Relaxed structures: P4/mmm Sr2Nb5O9(001) on C2/m CuAl(001)

3 cells of Sr2Nb5O9(001) on 2 of CuAl(001), with [100] along [010]; the film is strained by −1.9% and −3.9% in the plane and +1.8% along its normal. The learned potential PET-MAD placed the film on the substrate, for up to three pairs of terminations. DFT then relaxed up to 6 Å on each side of the interface, with the rest of the substrate held and the rest of the film rigid, and the same atoms of each slab alone.

The interface (30 Al, 30 Cu, 15 Nb, 27 O and 6 Sr atoms), relaxed in r2SCAN+rVV10:
108
Lattice="4.0622 0 0 0 11.932 0 0 0 40.96" pbc="T T F"
Cu 4.061 2.421 6.719
Cu 2.03 8.387 6.719
Cu 2.027 4.031 6.766
Cu 4.058 9.997 6.766
Al 4.059 0.181 7.845
Al 2.028 6.147 7.845
Al 2.029 2.011 7.917
Al 4.06 7.977 7.917
Al 4.056 4.26 8.254
Al 2.025 10.226 8.254
Cu 2.03 0.346 9.585
Cu 4.06 1.959 9.582
Cu 4.061 6.312 9.585
Cu 2.029 7.925 9.582
Cu 4.059 4.131 10.847
Al 2.031 5.558 10.805
Cu 2.028 10.097 10.847
Al 4.062 11.524 10.805
Al 2.03 2.704 10.858
Al 4.061 8.67 10.858
Cu 2.031 0.349 12.112
Cu 0 6.315 12.112
Cu 0 1.987 12.18
Cu 2.031 7.953 12.18
Al 0 4.069 13.424
Al 2.031 10.035 13.424
Al 0 0.113 13.639
Al 2.031 6.079 13.639
Al 2.031 2.123 13.855
Al 0 8.088 13.855
Cu 2.031 4.204 15.099
Cu 0 10.17 15.099
Cu 0 5.842 15.166
Cu 2.031 11.808 15.166
Cu 2.031 2.064 16.444
Al 0 3.508 16.419
Cu 0 8.03 16.444
Al 2.031 9.474 16.419
Al 0 0.62 16.47
Al 2.031 6.586 16.47
Cu 2.031 4.254 17.695
Cu 0 5.882 17.792
Cu 0 10.207 17.761
Cu 2.031 11.859 17.79
Al 2.031 2.029 19.022
Al 0 7.951 19.026
Al 0 3.998 19.242
Al 2.031 9.955 19.226
Al 2.031 6.019 19.419
Al 0 0.067 19.475
Cu 0 2.151 20.723
Cu 0 9.717 20.745
Cu 2.031 8.111 20.809
Cu 2.031 3.758 20.886
Cu 2.031 5.946 21.894
Al 2.031 1.556 21.975
Al 0 4.477 22.037
Al 0 7.425 22.003
Al 2.031 10.291 22.013
Cu 0 11.898 21.957
O 2.031 1.965 23.965
O 0 4.018 23.965
Nb 2.031 3.972 24.047
O 0 7.851 23.952
Nb 2.031 7.885 24.046
O 2.031 9.898 23.97
Nb 2.031 11.9 24.144
O 2.032 5.929 24.19
O 0 11.897 24.178
Nb 2.031 1.976 26.138
Nb 0.001 3.945 26.14
Nb 0.001 7.917 26.127
Nb 2.031 9.885 26.138
O 0 1.96 26.162
O 0 5.931 26.219
Nb 2.031 5.932 26.237
O 0 9.903 26.161
Nb 0 11.898 26.24
Nb 2.031 3.938 28.202
Nb 2.031 7.923 28.202
Nb 2.031 11.896 28.195
O 2.031 1.954 28.307
O 0 3.933 28.32
O 0 7.928 28.313
O 2.031 9.906 28.308
O 2.032 5.931 28.387
O 0 11.897 28.387
Sr 0.004 1.956 30.128
Sr 0.004 5.934 30.128
Sr 0.004 9.911 30.128
O 2.027 3.94 30.331
O 2.027 7.917 30.331
O 2.027 11.894 30.331
O 2.033 1.953 32.319
Nb 2.032 3.943 32.307
O 4.061 3.945 32.319
O 2.033 5.93 32.319
Nb 2.032 7.92 32.307
O 4.061 7.922 32.319
O 2.033 9.908 32.319
Nb 2.032 11.898 32.307
O 4.061 11.899 32.319
Sr 0.01 1.959 34.054
Sr 0.01 5.936 34.054
Sr 0.01 9.914 34.054
O 2.021 3.933 34.304
O 2.021 7.91 34.304
O 2.021 11.887 34.304

The strained slab of P4/mmm Sr2Nb5O9(001) alone (15 Nb, 27 O and 6 Sr atoms), relaxed in r2SCAN+rVV10:
48
Lattice="4.0622 0 0 0 11.932 0 0 0 24" pbc="T T F"
O 2.034 1.959 6.888
O 0.003 3.947 6.896
O 2.034 5.936 6.888
O 0.003 7.925 6.896
O 2.034 9.914 6.888
O 0.003 11.902 6.896
Nb 2.034 3.948 6.976
Nb 2.034 7.925 6.976
Nb 2.034 11.902 6.976
Nb 2.034 1.959 8.977
Nb 0.003 3.947 8.961
Nb 2.034 5.936 8.977
Nb 0.003 7.925 8.961
Nb 2.034 9.913 8.977
Nb 0.003 11.902 8.961
O 0.003 1.959 9.101
O 0.003 5.936 9.1
O 0.003 9.914 9.1
Nb 2.034 3.947 11.048
Nb 2.034 7.925 11.048
Nb 2.034 11.902 11.048
O 2.034 1.959 11.169
O 0.002 3.948 11.168
O 2.034 5.936 11.169
O 0.002 7.925 11.168
O 2.034 9.913 11.169
O 0.002 11.902 11.168
Sr 0.006 1.961 12.956
Sr 0.006 5.938 12.956
Sr 0.006 9.916 12.956
O 2.029 3.945 13.159
O 2.029 7.922 13.159
O 2.029 11.899 13.159
O 2.036 1.958 15.147
O 0.002 3.95 15.147
Nb 2.034 3.948 15.135
O 2.036 5.935 15.147
O 0.002 7.927 15.147
Nb 2.034 7.925 15.135
O 2.036 9.913 15.147
O 0.002 11.904 15.147
Nb 2.034 11.902 15.135
Sr 0.013 1.964 16.882
Sr 0.013 5.941 16.882
Sr 0.013 9.919 16.882
O 2.023 3.937 17.132
O 2.023 7.915 17.132
O 2.023 11.892 17.132

The interface (30 Al, 30 Cu, 15 Nb, 27 O and 6 Sr atoms), relaxed in r2SCAN+rVV10:
108
Lattice="4.0622 0 0 0 11.932 0 0 0 40.96" pbc="T T F"
Cu 4.055 0.29 6.744
Al 2.024 1.685 6.738
Cu 2.024 6.256 6.744
Al 4.056 7.652 6.738
Al 4.056 4.882 6.884
Al 2.025 10.848 6.884
Cu 4.058 2.494 7.889
Cu 2.026 4.038 7.935
Cu 2.026 8.46 7.889
Cu 4.057 10.004 7.935
Al 0 0.186 9.231
Al 2.031 6.152 9.231
Al 2.03 2.207 9.476
Al 4.061 8.173 9.476
Al 4.058 4.18 9.722
Al 2.027 10.146 9.722
Cu 2.03 0.324 10.937
Cu 4.061 6.29 10.937
Cu 4.061 1.933 10.97
Cu 2.03 7.899 10.97
Al 2.031 5.571 12.226
Al 0 11.537 12.226
Al 2.031 2.684 12.277
Cu 0 4.128 12.252
Al 0 8.65 12.277
Cu 2.031 10.094 12.252
Cu 2.031 0.349 13.53
Cu 0 6.315 13.53
Cu 0 1.987 13.597
Cu 2.031 7.953 13.597
Al 0 4.069 14.841
Al 2.031 10.035 14.841
Al 0 0.113 15.057
Al 2.031 6.079 15.057
Al 2.031 2.123 15.272
Al 0 8.088 15.272
Cu 2.031 4.204 16.516
Cu 0 10.17 16.516
Cu 0 5.842 16.584
Cu 2.031 11.808 16.584
Al 2.031 9.466 17.825
Al 0 0.618 17.907
Cu 2.031 2.063 17.852
Al 0 3.505 17.862
Al 2.031 6.576 17.901
Cu 0 8.022 17.878
Cu 2.031 4.219 19.141
Cu 0 5.855 19.147
Cu 0 10.167 19.121
Cu 2.031 11.817 19.131
Al 2.032 1.924 20.426
Al 0.001 7.87 20.544
Al 2.032 10.074 20.698
Al 0.001 0.03 20.833
Al 0.001 4.158 20.798
Al 2.032 6.013 20.852
Cu 0.001 2.092 21.967
Cu 2.032 3.758 21.996
Cu 2.032 8.117 22.012
Cu 0.001 9.803 21.982
Nb 0.001 11.902 23.913
O 0.001 1.968 24.014
Nb 0.001 3.992 23.975
Nb 0.001 7.893 24.007
O 2.032 11.898 23.992
O 2.032 3.964 24.063
O 0 5.942 24.06
O 2.032 7.909 24.05
O 0 9.904 24.062
Nb 0.001 1.948 26.114
Nb 2.032 3.945 26.139
Nb 2.032 7.929 26.146
Nb 0.001 9.923 26.137
Nb 2.032 11.903 26.06
O 2.032 1.957 26.16
Nb 0.001 5.936 26.153
O 2.032 5.937 26.187
O 2.032 9.917 26.172
Nb 0 11.903 28.145
Nb 0 3.945 28.158
Nb 0 7.925 28.164
O 0.001 1.958 28.293
O 2.031 3.94 28.313
O 0.001 5.934 28.331
O 2.031 7.931 28.317
O 0.001 9.916 28.313
O 2.031 11.906 28.284
Sr 2.035 1.961 30.093
Sr 2.035 5.938 30.093
Sr 2.035 9.916 30.093
O 4.058 3.945 30.296
O 4.058 7.922 30.296
O 4.058 11.899 30.296
O 0.003 1.958 32.283
Nb 0.002 3.948 32.272
O 2.031 3.95 32.283
O 0.003 5.935 32.283
Nb 0.002 7.925 32.272
O 2.031 7.927 32.283
O 0.003 9.913 32.283
Nb 0.002 11.902 32.272
O 2.031 11.904 32.283
Sr 2.042 1.964 34.019
Sr 2.042 5.941 34.019
Sr 2.042 9.919 34.019
O 4.052 3.937 34.269
O 4.052 7.915 34.269
O 4.052 11.892 34.269

The interface (30 Al, 30 Cu, 15 Nb, 27 O and 6 Sr atoms), relaxed in r2SCAN+rVV10:
108
Lattice="4.0622 0 0 0 11.932 0 0 0 40.96" pbc="T T F"
Al 4.059 0.045 6.738
Al 2.025 2.29 6.748
Al 2.028 6.011 6.738
Al 4.056 8.256 6.748
Al 4.056 4.137 7.103
Al 2.025 10.103 7.103
Cu 2.03 0.354 8.303
Cu 4.059 1.963 8.339
Cu 4.061 6.32 8.303
Cu 2.028 7.929 8.339
Al 2.029 2.708 9.649
Al 2.03 5.584 9.613
Al 4.06 8.674 9.649
Al 4.061 11.55 9.613
Cu 4.058 4.15 9.679
Cu 2.027 10.116 9.679
Cu 2.029 0.366 10.938
Cu 4.06 6.332 10.938
Cu 4.06 1.979 10.962
Cu 2.029 7.945 10.962
Al 0 4.069 12.209
Al 2.031 10.035 12.209
Al 0 0.113 12.425
Al 2.031 6.079 12.425
Al 2.031 2.123 12.64
Al 0 8.088 12.64
Cu 2.031 4.204 13.884
Cu 0 10.17 13.884
Cu 0 5.842 13.952
Cu 2.031 11.808 13.952
Cu 2.031 2.064 15.23
Al 0 3.508 15.204
Cu 0 8.03 15.23
Al 2.031 9.474 15.204
Al 0 0.62 15.256
Al 2.031 6.586 15.256
Cu 2.031 4.252 16.508
Cu 0 10.218 16.508
Cu 0 5.889 16.575
Cu 2.031 11.855 16.575
Al 2.031 1.987 17.828
Al 0 7.951 17.846
Al 2.031 9.995 18.046
Al 0 4.053 18.078
Al 2.031 6.027 18.23
Al 0 0.046 18.264
Cu 0 2.122 19.457
Cu 2.031 3.778 19.526
Cu 2.031 8.096 19.485
Cu 0 9.752 19.501
Al 2.031 1.412 20.841
Cu 2.031 5.949 20.778
Al 0 4.535 20.948
Al 0 7.385 20.914
Al 2.031 10.494 20.882
Cu 0 11.909 20.882
Cu 0 2.205 21.96
Cu 2.031 3.683 22.041
Cu 2.031 8.207 22.013
Cu 0 9.693 22.003
Nb 0.001 11.895 23.959
O 0.001 1.942 24.104
O 2.032 3.947 24.13
Nb 0.001 3.961 24.067
O 0.001 5.92 24.133
Nb 0.001 7.875 24.058
O 2.032 7.892 24.125
O 0.001 9.9 24.102
O 2.032 11.888 24.052
Nb 2.032 11.885 26.118
Nb 0.001 1.93 26.19
O 2.032 1.938 26.244
Nb 2.032 3.927 26.211
Nb 0.001 5.917 26.231
Nb 2.032 7.913 26.206
Nb 0.001 9.911 26.187
O 2.032 9.901 26.235
O 2.032 5.92 26.274
Nb 0 3.927 28.231
Nb 0 7.91 28.229
Nb 0 11.884 28.218
O 0.001 1.939 28.374
O 2.031 3.919 28.387
O 0.001 5.918 28.408
O 2.031 7.92 28.385
O 0.001 9.899 28.373
O 2.031 11.885 28.351
Sr 2.036 1.943 30.163
Sr 2.036 5.921 30.163
Sr 2.036 9.898 30.163
O 4.059 3.927 30.366
O 4.059 7.904 30.366
O 4.059 11.882 30.366
Nb 0.002 3.93 32.342
Nb 0.002 7.907 32.342
Nb 0.002 11.885 32.342
O 0.003 1.94 32.353
O 2.031 3.932 32.354
O 0.003 5.918 32.353
O 2.031 7.909 32.354
O 0.003 9.895 32.353
O 2.031 11.887 32.354
Sr 2.042 1.946 34.089
Sr 2.042 5.924 34.089
Sr 2.042 9.901 34.089
O 4.052 3.92 34.339
O 4.052 7.897 34.339
O 4.052 11.874 34.339
